Relaxed structures from a DFT study of Na on Zn's site next to interstitial H in ZnO (P63mc)

They can include metastable forms, forms that only their symmetry keeps from distorting, and reference structures, such as a clean host or a free molecule. Many lattices were held, and may come from another functional. Learned potentials proposed many of the starting structures, and made any amorphous part.

A supercell with the defect (1 H, 1 Na, 36 O and 35 Zn atoms), relaxed in r2SCAN:
73
Lattice="1.6177 -8.4059 -5.2115 -1.6177 8.4059 -5.2115 9.7063 0 -5.2115" pbc="T T T"
O 8.071 -0.913 -13.663
Zn 9.673 -1.869 -13.073
Zn 8.079 0.949 -13.045
O 8.065 -4.673 -11.073
O 6.45 -1.872 -11.081
O 9.673 -1.885 -11.06
O 8.088 0.95 -11.076
O 6.473 3.735 -11.061
O 4.859 0.926 -11.038
O 8.119 6.559 -10.916
Zn 9.696 -3.768 -10.427
Zn 6.479 -3.721 -10.421
Zn 1.619 -0.936 -10.358
Zn 4.875 -0.93 -10.389
Zn 8.055 -0.917 -10.431
Zn 3.261 1.871 -10.4
Zn 6.482 1.877 -10.423
Zn 4.867 4.673 -10.437
Zn 8.085 4.694 -10.449
O 8.073 -6.54 -8.451
O 9.733 -3.872 -8.508
O 7.976 -0.835 -8.512
O 6.433 1.905 -8.454
O 4.831 4.69 -8.461
O 3.242 -3.768 -8.432
O 6.478 -3.731 -8.448
O 1.637 -0.945 -8.37
O 4.845 -0.944 -8.428
O 0.019 1.832 -8.442
O 3.253 1.858 -8.434
O 1.622 4.623 -8.442
O 8.07 4.667 -8.45
Na 9.838 -1.783 -7.901
Zn 6.497 -7.459 -7.791
Zn 4.885 -4.657 -7.808
Zn 8.118 -4.651 -7.83
Zn 1.586 -4.645 -7.825
Zn 3.262 -1.904 -7.82
Zn 6.509 -1.856 -7.826
Zn 1.635 0.942 -7.82
Zn 4.869 0.917 -7.809
Zn 8.036 0.948 -7.818
Zn -0.02 3.698 -7.807
Zn 3.262 3.711 -7.813
Zn 6.448 3.757 -7.829
Zn 4.863 6.552 -7.837
Zn 1.771 6.388 -7.705
O 1.631 -4.681 -5.859
O 3.241 -7.467 -5.791
O 4.862 -4.68 -5.835
O 3.257 -1.892 -5.837
O 6.483 -1.869 -5.844
O 4.843 0.926 -5.83
O 1.627 0.951 -5.837
O 8.077 0.953 -5.84
O 0.005 3.728 -5.829
O 3.238 3.748 -5.839
O 1.624 6.531 -5.788
Zn 1.593 -0.958 -5.435
Zn 1.592 -6.53 -5.19
Zn 3.235 -3.759 -5.211
Zn 4.881 -0.947 -5.231
Zn 8.114 -0.93 -5.237
Zn -0.011 1.862 -5.217
Zn 3.245 1.892 -5.218
Zn 6.46 1.879 -5.209
Zn 1.61 4.643 -5.186
H 2.814 -0.256 -3.647
O 2 -0.716 -3.375
O 4.838 -0.922 -3.241
O -0.034 1.882 -3.237
O 3.243 1.868 -3.229
Zn 1.57 1.139 -2.496

A supercell with the defect (1 H, 1 Na, 36 O and 35 Zn atoms), relaxed in HSE06:
73
Lattice="1.6177 -8.4059 -5.2115 -1.6177 8.4059 -5.2115 9.7063 0 -5.2115" pbc="T T T"
O 8.07 -0.915 -13.657
Zn 9.674 -1.871 -13.074
Zn 8.08 0.948 -13.044
O 8.064 -4.672 -11.071
O 6.448 -1.871 -11.08
O 9.677 -1.882 -11.06
O 8.087 0.951 -11.074
O 6.472 3.737 -11.06
O 4.858 0.928 -11.039
O 8.119 6.559 -10.904
Zn 9.696 -3.766 -10.428
Zn 6.477 -3.721 -10.421
Zn 1.62 -0.934 -10.358
Zn 4.875 -0.928 -10.391
Zn 8.057 -0.918 -10.432
Zn 3.259 1.872 -10.403
Zn 6.48 1.88 -10.425
Zn 4.867 4.674 -10.439
Zn 8.086 4.693 -10.445
O 8.073 -6.543 -8.451
O 9.733 -3.876 -8.508
O 7.977 -0.837 -8.512
O 6.434 1.903 -8.454
O 4.833 4.689 -8.461
O 3.243 -3.767 -8.432
O 6.479 -3.73 -8.447
O 1.638 -0.944 -8.369
O 4.844 -0.942 -8.428
O 0.018 1.832 -8.442
O 3.251 1.859 -8.435
O 1.623 4.626 -8.44
O 8.071 4.665 -8.444
Na 9.826 -1.794 -7.889
Zn 6.495 -7.461 -7.793
Zn 4.886 -4.657 -7.811
Zn 8.118 -4.655 -7.833
Zn 1.589 -4.647 -7.824
Zn 3.263 -1.903 -7.822
Zn 6.508 -1.854 -7.828
Zn 1.633 0.942 -7.823
Zn 4.868 0.92 -7.811
Zn 8.038 0.946 -7.821
Zn -0.019 3.699 -7.809
Zn 3.262 3.712 -7.814
Zn 6.449 3.755 -7.828
Zn 4.861 6.551 -7.837
Zn 1.768 6.391 -7.707
O 1.632 -4.679 -5.858
O 3.241 -7.466 -5.794
O 4.861 -4.678 -5.836
O 3.256 -1.892 -5.839
O 6.483 -1.867 -5.843
O 4.844 0.927 -5.83
O 1.625 0.952 -5.839
O 8.078 0.953 -5.84
O 0.004 3.729 -5.829
O 3.237 3.746 -5.838
O 1.624 6.53 -5.789
Zn 1.596 -0.955 -5.436
Zn 1.592 -6.529 -5.192
Zn 3.236 -3.758 -5.212
Zn 4.88 -0.946 -5.233
Zn 8.113 -0.928 -5.232
Zn -0.012 1.863 -5.218
Zn 3.244 1.89 -5.22
Zn 6.461 1.879 -5.211
Zn 1.61 4.643 -5.188
H 2.816 -0.26 -3.641
O 2.002 -0.715 -3.376
O 4.836 -0.924 -3.241
O -0.031 1.881 -3.236
O 3.243 1.867 -3.229
Zn 1.573 1.135 -2.501

A supercell with the defect (1 H, 1 Na, 36 O and 35 Zn atoms), relaxed in PBEsol:
73
Lattice="1.6177 -8.4059 -5.2115 -1.6177 8.4059 -5.2115 9.7063 0 -5.2115" pbc="T T T"
O 8.071 -0.916 -13.657
Zn 9.676 -1.871 -13.066
Zn 8.079 0.947 -13.044
O 8.063 -4.672 -11.072
O 6.448 -1.872 -11.081
O 9.677 -1.883 -11.054
O 8.085 0.952 -11.076
O 6.473 3.737 -11.062
O 4.857 0.927 -11.039
O 8.116 6.557 -10.904
Zn 9.697 -3.771 -10.429
Zn 6.476 -3.721 -10.418
Zn 1.619 -0.935 -10.359
Zn 4.874 -0.929 -10.39
Zn 8.054 -0.916 -10.433
Zn 3.257 1.872 -10.402
Zn 6.48 1.879 -10.422
Zn 4.867 4.674 -10.438
Zn 8.084 4.693 -10.441
O 8.073 -6.544 -8.454
O 9.732 -3.884 -8.512
O 7.967 -0.833 -8.516
O 6.43 1.907 -8.455
O 4.83 4.69 -8.464
O 3.242 -3.768 -8.434
O 6.479 -3.729 -8.446
O 1.636 -0.947 -8.374
O 4.84 -0.942 -8.43
O 0.018 1.828 -8.444
O 3.249 1.858 -8.437
O 1.619 4.621 -8.443
O 8.069 4.665 -8.444
Na 9.836 -1.787 -7.898
Zn 6.498 -7.459 -7.788
Zn 4.885 -4.655 -7.809
Zn 8.117 -4.657 -7.831
Zn 1.588 -4.648 -7.824
Zn 3.26 -1.904 -7.82
Zn 6.503 -1.853 -7.827
Zn 1.634 0.938 -7.821
Zn 4.866 0.919 -7.81
Zn 8.032 0.947 -7.819
Zn -0.021 3.693 -7.807
Zn 3.261 3.711 -7.812
Zn 6.446 3.758 -7.826
Zn 4.861 6.551 -7.836
Zn 1.774 6.384 -7.705
O 1.633 -4.681 -5.86
O 3.24 -7.468 -5.795
O 4.862 -4.678 -5.837
O 3.259 -1.894 -5.839
O 6.485 -1.867 -5.845
O 4.843 0.927 -5.832
O 1.624 0.954 -5.84
O 8.076 0.951 -5.842
O 0.002 3.729 -5.831
O 3.237 3.747 -5.839
O 1.624 6.53 -5.789
Zn 1.599 -0.953 -5.426
Zn 1.591 -6.53 -5.192
Zn 3.236 -3.759 -5.211
Zn 4.881 -0.946 -5.233
Zn 8.113 -0.928 -5.228
Zn -0.013 1.862 -5.218
Zn 3.244 1.891 -5.219
Zn 6.46 1.879 -5.211
Zn 1.609 4.643 -5.188
H 2.857 -0.241 -3.64
O 2.022 -0.704 -3.38
O 4.838 -0.921 -3.243
O -0.037 1.88 -3.239
O 3.247 1.869 -3.231
Zn 1.571 1.142 -2.501

A supercell with the defect (1 H, 1 Na, 36 O and 35 Zn atoms), relaxed in RPBE:
73
Lattice="1.6177 -8.4059 -5.2115 -1.6177 8.4059 -5.2115 9.7063 0 -5.2115" pbc="T T T"
O 8.075 -0.914 -13.673
Zn 9.671 -1.872 -13.062
Zn 8.074 0.948 -13.051
O 8.064 -4.671 -11.076
O 6.45 -1.871 -11.085
O 9.67 -1.889 -11.052
O 8.082 0.944 -11.08
O 6.47 3.734 -11.062
O 4.856 0.925 -11.035
O 8.125 6.561 -10.962
Zn 8.081 4.704 -10.462
Zn 9.695 -3.773 -10.422
Zn 6.476 -3.719 -10.421
Zn 1.613 -0.939 -10.354
Zn 4.877 -0.93 -10.385
Zn 8.054 -0.92 -10.425
Zn 3.257 1.868 -10.399
Zn 6.481 1.877 -10.424
Zn 4.864 4.671 -10.438
O 8.071 -6.531 -8.451
O 9.735 -3.841 -8.498
O 8.008 -0.85 -8.501
O 6.432 1.903 -8.454
O 4.825 4.691 -8.462
O 8.064 4.671 -8.461
O 3.24 -3.773 -8.428
O 6.478 -3.73 -8.449
O 1.637 -0.951 -8.366
O 4.854 -0.949 -8.421
O 0.017 1.833 -8.44
O 3.252 1.853 -8.431
O 1.613 4.619 -8.444
Na 9.878 -1.762 -7.924
Zn 6.496 -7.458 -7.788
Zn 4.887 -4.658 -7.806
Zn 1.577 -4.648 -7.833
Zn 8.123 -4.641 -7.832
Zn 3.267 -1.908 -7.817
Zn 6.524 -1.857 -7.824
Zn 1.633 0.938 -7.818
Zn 4.869 0.914 -7.804
Zn 8.031 0.941 -7.815
Zn -0.028 3.7 -7.802
Zn 3.257 3.709 -7.812
Zn 6.446 3.76 -7.833
Zn 4.864 6.555 -7.843
Zn 1.77 6.381 -7.698
O 1.627 -4.68 -5.865
O 3.237 -7.472 -5.785
O 4.858 -4.681 -5.833
O 3.259 -1.894 -5.832
O 6.488 -1.87 -5.842
O 4.839 0.926 -5.825
O 1.623 0.952 -5.833
O 8.073 0.953 -5.839
O 0.001 3.727 -5.825
O 3.235 3.75 -5.838
O 1.622 6.533 -5.779
Zn 1.592 -0.96 -5.43
Zn 1.589 -6.527 -5.19
Zn 3.231 -3.761 -5.212
Zn 4.884 -0.948 -5.229
Zn 8.124 -0.933 -5.249
Zn -0.017 1.857 -5.22
Zn 3.241 1.894 -5.213
Zn 6.456 1.881 -5.21
Zn 1.607 4.643 -5.183
H 2.841 -0.246 -3.645
O 2.019 -0.706 -3.377
O 4.836 -0.92 -3.239
O -0.043 1.876 -3.241
O 3.241 1.867 -3.225
Zn 1.562 1.14 -2.493
